Relaxed surfaces of Ac2SeTe (R-3m)

Miller indices refer to the conventional cell with roughly a = 4.6 Å, c = 22.5 Å. A slab's termination, or an adsorbate's site, needn't be the most stable one. Unless it was free, the lattice is the bulk crystal's, which may come from another functional.

A (10-14) slab (10 Ac, 5 Se and 5 Te atoms), relaxed in r2SCAN+rVV10:
20
Lattice="4.5621 0 0 0 9.2213 0 0 0 29.0057" pbc="T T F"
Te 2.281 2.344 7.789
Se 2.281 6.949 7.831
Ac 0 4.792 8.184
Ac 0 9.123 8.259
Ac 2.281 7.057 11.096
Ac 2.281 2.17 11.249
Se 0 0.01 11.283
Te 0 4.61 11.372
Ac 0 0.1 14.356
Se 2.281 2.257 14.503
Te 2.281 6.868 14.503
Ac 0 4.414 14.65
Te 0 9.126 17.634
Se 0 4.504 17.722
Ac 2.281 2.344 17.756
Ac 2.281 6.678 17.909
Ac 0 4.612 20.747
Ac 0 8.943 20.822
Te 2.281 2.17 21.217
Se 2.281 6.786 21.175

A (10-17) slab (24 Ac, 12 Se and 12 Te atoms), relaxed in r2SCAN+rVV10:
48
Lattice="4.5621 0 0 0 23.8553 0 0 0 30.842" pbc="T T F"
Te 0 7.012 7.888
Ac 2.281 4.867 8.696
Se 0 2.649 8.961
Se 2.281 14.584 8.968
Ac 0 16.779 8.957
Ac 2.281 0.701 9.828
Ac 0 12.685 9.895
Te 0 22.145 10.214
Te 2.281 10.303 10.336
Ac 0 7.945 11.025
Ac 2.281 19.883 11.155
Se 2.281 5.81 11.583
Se 0 17.834 11.795
Ac 0 3.658 12.08
Ac 2.281 15.669 12.094
Te 2.281 1.366 12.936
Te 0 13.355 13.045
Ac 0 22.879 13.619
Ac 2.281 10.975 13.692
Se 0 8.876 14.109
Se 2.281 20.807 14.172
Ac 2.281 6.745 14.552
Ac 0 18.722 14.72
Te 0 4.438 15.397
Te 2.281 16.364 15.445
Ac 2.281 2.08 16.122
Ac 0 14.057 16.29
Se 2.281 11.926 16.733
Se 0 23.85 16.67
Ac 0 9.827 17.15
Ac 2.281 21.778 17.223
Te 2.281 7.447 17.797
Te 0 19.436 17.906
Ac 0 5.133 18.748
Ac 2.281 17.143 18.762
Se 2.281 2.968 19.047
Se 0 14.992 19.259
Ac 0 0.919 19.687
Ac 2.281 12.857 19.817
Te 0 10.499 20.506
Te 2.281 22.512 20.628
Ac 2.281 8.117 20.947
Ac 0 20.1 21.014
Ac 2.281 4.023 21.885
Se 0 6.218 21.874
Se 2.281 18.153 21.881
Ac 0 15.934 22.146
Te 2.281 13.79 22.954
